Relaxed structures: MgIr3

In MgIr3, a fraction x of the Mg atoms was replaced by Cd. Every composition used one cell of 12 atoms with 3 of these sites, and the atoms and the lattice relaxed.

MgIr3 (Imm2), relaxed in mBEEF (VASP):
{"group": "Imm2", "cell": {"a": 2.706, "b": 8.701, "c": 4.708}, "sites": [["Ir", "2b", 0, 0.5, 0.0171], ["Ir", "4d", 0, 0.2436, 0.3287], ["Mg", "2a", 0, 0, 0.0021]]}

MgIr3 (Imm2), relaxed in HSE12 (our DFT code):
{"group": "Imm2", "cell": {"a": 2.73, "b": 8.748, "c": 4.728}, "sites": [["Ir", "2b", 0, 0.5, 0.0176], ["Ir", "4d", 0, 0.2446, 0.3285], ["Mg", "2a", 0, 0, 0.002]]}

Mg2CdIr9 (Imm2), relaxed in PBEsol (our DFT code):
{"group": "Imm2", "cell": {"a": 8.216, "b": 8.845, "c": 4.781}, "sites": [["Cd", "2a", 0, 0, 0.9948], ["Ir", "2b", 0, 0.5, 0.9832], ["Ir", "4c", 0.1683, 0, 0.4855], ["Ir", "4d", 0, 0.248, 0.6654], ["Ir", "8e", 0.168, 0.2585, 0.1729], ["Mg", "4c", 0.1672, 0.5, 0.4997]]}

Mg2CdIr9 (Imm2), relaxed in mBEEF (VASP):
{"group": "Imm2", "cell": {"a": 8.133, "b": 8.782, "c": 4.747}, "sites": [["Cd", "2a", 0, 0, 0.9949], ["Ir", "2b", 0, 0.5, 0.983], ["Ir", "4c", 0.1687, 0, 0.4852], ["Ir", "4d", 0, 0.2479, 0.6641], ["Ir", "8e", 0.1683, 0.2594, 0.1734], ["Mg", "4c", 0.1671, 0.5, 0.5002]]}

Mg2CdIr9 (Imm2), relaxed in HSE06 (our DFT code):
{"group": "Imm2", "cell": {"a": 8.215, "b": 8.835, "c": 4.779}, "sites": [["Cd", "2a", 0, 0, 0.9939], ["Ir", "2b", 0, 0.5, 0.9815], ["Ir", "4c", 0.1688, 0, 0.4842], ["Ir", "4d", 0, 0.2488, 0.6617], ["Ir", "8e", 0.1692, 0.2582, 0.176], ["Mg", "4c", 0.1667, 0.5, 0.4996]]}

Mg2CdIr9 (Imm2), relaxed in HSE12 (our DFT code):
{"group": "Imm2", "cell": {"a": 8.201, "b": 8.82, "c": 4.77}, "sites": [["Cd", "2a", 0, 0, 0.9937], ["Ir", "2b", 0, 0.5, 0.9812], ["Ir", "4c", 0.1689, 0, 0.4839], ["Ir", "4d", 0, 0.2489, 0.66], ["Ir", "8e", 0.1701, 0.2579, 0.1772], ["Mg", "4c", 0.1665, 0.5, 0.4994]]}

MgCd2Ir9 (Imm2), relaxed in PBEsol (our DFT code):
{"group": "Imm2", "cell": {"a": 8.238, "b": 8.914, "c": 4.809}, "sites": [["Cd", "4c", 0.1677, 0.5, 0.4967], ["Ir", "2b", 0, 0.5, 0.9875], ["Ir", "4c", 0.165, 0, 0.4859], ["Ir", "4d", 0, 0.2389, 0.6739], ["Ir", "8e", 0.1653, 0.2548, 0.1671], ["Mg", "2a", 0, 0, 0.0016]]}

MgCd2Ir9 (Imm2), relaxed in HSE12 (our DFT code):
{"group": "Imm2", "cell": {"a": 8.224, "b": 8.891, "c": 4.806}, "sites": [["Cd", "4c", 0.1672, 0.5, 0.4955], ["Ir", "2b", 0, 0.5, 0.9871], ["Ir", "4c", 0.1645, 0, 0.483], ["Ir", "4d", 0, 0.2388, 0.6808], ["Ir", "8e", 0.1663, 0.2541, 0.1656], ["Mg", "2a", 0, 0, 0.0025]]}

CdIr3 (Imm2), relaxed in r2SCAN (our DFT code):
{"group": "Imm2", "cell": {"a": 2.771, "b": 9.022, "c": 4.856}, "sites": [["Cd", "2a", 0, 0, 0.0001], ["Ir", "2b", 0, 0.5, 0.0116], ["Ir", "4d", 0, 0.2422, 0.3324]]}

CdIr3 (Imm2), relaxed in PBEsol (our DFT code):
{"group": "Imm2", "cell": {"a": 2.757, "b": 8.983, "c": 4.833}, "sites": [["Cd", "2a", 0, 0, 0.0004], ["Ir", "2b", 0, 0.5, 0.0112], ["Ir", "4d", 0, 0.2423, 0.3324]]}

CdIr3 (Imm2), relaxed in mBEEF (VASP):
{"group": "Imm2", "cell": {"a": 2.735, "b": 8.946, "c": 4.81}, "sites": [["Cd", "2a", 0, 0, 0.9985], ["Ir", "2b", 0, 0.5, 0.0105], ["Ir", "4d", 0, 0.241, 0.3338]]}

CdIr3 (Imm2), relaxed in HSE06 (our DFT code):
{"group": "Imm2", "cell": {"a": 2.76, "b": 8.983, "c": 4.837}, "sites": [["Cd", "2a", 0, 0, 0.0007], ["Ir", "2b", 0, 0.5, 0.0126], ["Ir", "4d", 0, 0.2426, 0.3316]]}

CdIr3 (Imm2), relaxed in HSE12 (our DFT code):
{"group": "Imm2", "cell": {"a": 2.755, "b": 8.967, "c": 4.828}, "sites": [["Cd", "2a", 0, 0, 0.0009], ["Ir", "2b", 0, 0.5, 0.0129], ["Ir", "4d", 0, 0.2428, 0.3313]]}
